Relaxed surfaces of RbTaO3 (P63/mmc)

Miller indices refer to the conventional cell with roughly a = 5.9 Å, c = 9.7 Å. A slab's termination, or an adsorbate's site, needn't be the most stable one. Unless it was free, the lattice is the bulk crystal's, which may come from another functional.

A (10-10) slab (24 O, 8 Rb and 8 Ta atoms), relaxed in r2SCAN with the first 14 atoms held:
40
Lattice="5.9581 0 0 0 9.6475 0 0 0 26.2197" pbc="T T F"
Ta 0 1.028 11.39
Ta 0 3.795 11.39
Rb 0 7.236 11.39
O 1.258 2.412 12.116
O 4.7 2.412 12.116
O 0 0 13.11
Rb 2.979 0 13.11
O 0 4.824 13.11
Rb 2.979 4.824 13.11
O 1.258 7.236 14.103
O 4.7 7.236 14.103
Rb 0 2.412 14.83
Ta 0 5.852 14.83
Ta 0 8.619 14.83
Rb 0 5.389 7.732
O 2.979 4.708 7.997
O 1.746 7.182 9.121
O 4.212 7.182 9.121
Ta 2.979 5.644 9.513
Rb 2.979 2.302 9.626
O 0 2.414 9.93
Ta 2.979 8.405 10.086
O 1.505 0.01 10.54
O 4.453 0.01 10.54
O 1.493 4.799 10.535
O 4.465 4.799 10.535
O 2.979 7.328 11.498
O 2.979 2.504 14.721
O 1.505 4.834 15.68
O 4.453 4.834 15.68
O 1.493 9.623 15.684
O 4.465 9.623 15.684
Ta 2.979 3.582 16.134
O 0 7.238 16.289
Rb 2.979 7.126 16.594
Ta 2.979 0.82 16.707
O 1.746 2.359 17.098
O 4.212 2.359 17.098
O 2.979 9.532 18.222
Rb 0 0.566 18.488

A (10-10) slab (24 O, 8 Rb and 8 Ta atoms), relaxed in r2SCAN with the first 16 atoms held:
40
Lattice="5.9581 0 0 0 9.6475 0 0 0 25.2263" pbc="T T F"
O 1.49 0 10.53
O 4.469 0 10.53
O 1.49 4.824 10.53
O 4.469 4.824 10.53
O 2.979 7.236 11.123
Ta 0 1.028 11.39
Ta 0 3.795 11.39
Rb 0 7.236 11.39
O 1.258 2.412 12.116
O 4.7 2.412 12.116
O 0 0 13.11
Rb 2.979 0 13.11
O 0 4.824 13.11
Rb 2.979 4.824 13.11
O 1.258 7.236 14.103
O 4.7 7.236 14.103
Rb 0 5.121 7.813
Rb 0 9.35 7.813
O 2.979 0.039 8.065
O 2.979 4.785 8.065
O 1.677 7.236 8.925
O 4.281 7.236 8.925
Rb 2.979 2.412 9.526
Ta 2.979 5.833 9.554
Ta 2.979 8.639 9.554
O 0 2.412 9.943
Rb 0 2.412 14.718
Ta 0 5.863 14.777
Ta 0 8.608 14.777
O 2.979 2.412 14.853
O 1.512 4.853 15.726
O 4.446 4.853 15.726
O 1.512 9.618 15.726
O 4.446 9.618 15.726
Ta 2.979 1.091 16.263
Ta 2.979 3.733 16.263
O 0 7.236 16.262
Rb 2.979 7.236 16.558
O 1.771 2.412 17.125
O 4.187 2.412 17.125

A (11-20) slab (48 O, 16 Rb and 16 Ta atoms), relaxed in r2SCAN with the first 32 atoms held:
80
Lattice="9.6475 0 0 0 10.3197 0 0 0 27.8162" pbc="T T F"
Rb 0 0 12.419
Rb 4.824 0 12.419
O 2.412 1.987 12.419
Ta 1.028 3.44 12.419
Ta 3.795 3.44 12.419
Rb 7.236 3.44 12.419
O 0 5.16 12.419
O 4.824 5.16 12.419
Rb 2.412 6.88 12.419
Ta 5.852 6.88 12.419
Ta 8.619 6.88 12.419
O 7.236 8.333 12.419
O 2.412 4.166 13.677
O 7.236 6.153 13.677
O 0 2.58 13.908
O 4.824 2.58 13.908
O 0 7.74 13.908
O 4.824 7.74 13.908
O 7.236 0.993 14.139
O 2.412 9.326 14.139
O 0 0 15.398
O 4.824 0 15.398
Rb 2.412 1.72 15.398
Ta 5.852 1.72 15.398
Ta 8.619 1.72 15.398
O 7.236 3.173 15.398
Rb 0 5.16 15.398
Rb 4.824 5.16 15.398
O 2.412 7.147 15.398
Ta 1.028 8.6 15.398
Ta 3.795 8.6 15.398
Rb 7.236 8.6 15.398
O 4.637 2.71 8.056
O 9.461 7.61 8.056
O 7.148 0.89 8.402
O 2.324 9.43 8.402
Rb 2.219 1.794 9.25
Ta 5.617 1.863 9.257
Rb 9.169 5.088 9.318
Rb 4.345 5.231 9.318
Ta 0.794 8.457 9.257
Rb 7.043 8.526 9.25
O 4.755 0.07 9.487
O 9.579 10.25 9.487
O 7.203 3.049 9.58
O 2.379 7.27 9.58
Ta 8.358 1.422 9.832
Ta 3.534 8.898 9.832
O -0.001 2.586 10.897
O 4.787 2.6 10.931
O 4.823 7.734 10.897
O 9.611 7.72 10.931
O 7.302 0.775 11.095
O 2.398 4.169 11.132
O 7.222 6.15 11.132
O 2.478 9.545 11.095
O 7.222 0.991 16.684
O 2.478 4.385 16.721
O 7.302 5.935 16.721
O 2.398 9.329 16.684
O 4.823 2.574 16.919
O 9.611 2.56 16.885
O -0.001 7.746 16.919
O 4.787 7.76 16.885
Ta 3.534 3.738 17.984
Ta 8.358 6.582 17.984
O 2.379 2.111 18.236
O 7.203 8.209 18.236
O 9.579 5.09 18.329
O 4.755 5.23 18.329
Rb 4.345 0.071 18.498
Rb 9.169 10.248 18.498
Ta 0.794 3.297 18.559
Rb 7.043 3.366 18.566
Rb 2.219 6.954 18.566
Ta 5.617 7.022 18.559
O 2.324 4.27 19.414
O 7.148 6.049 19.414
O 9.461 2.45 19.76
O 4.637 7.87 19.76
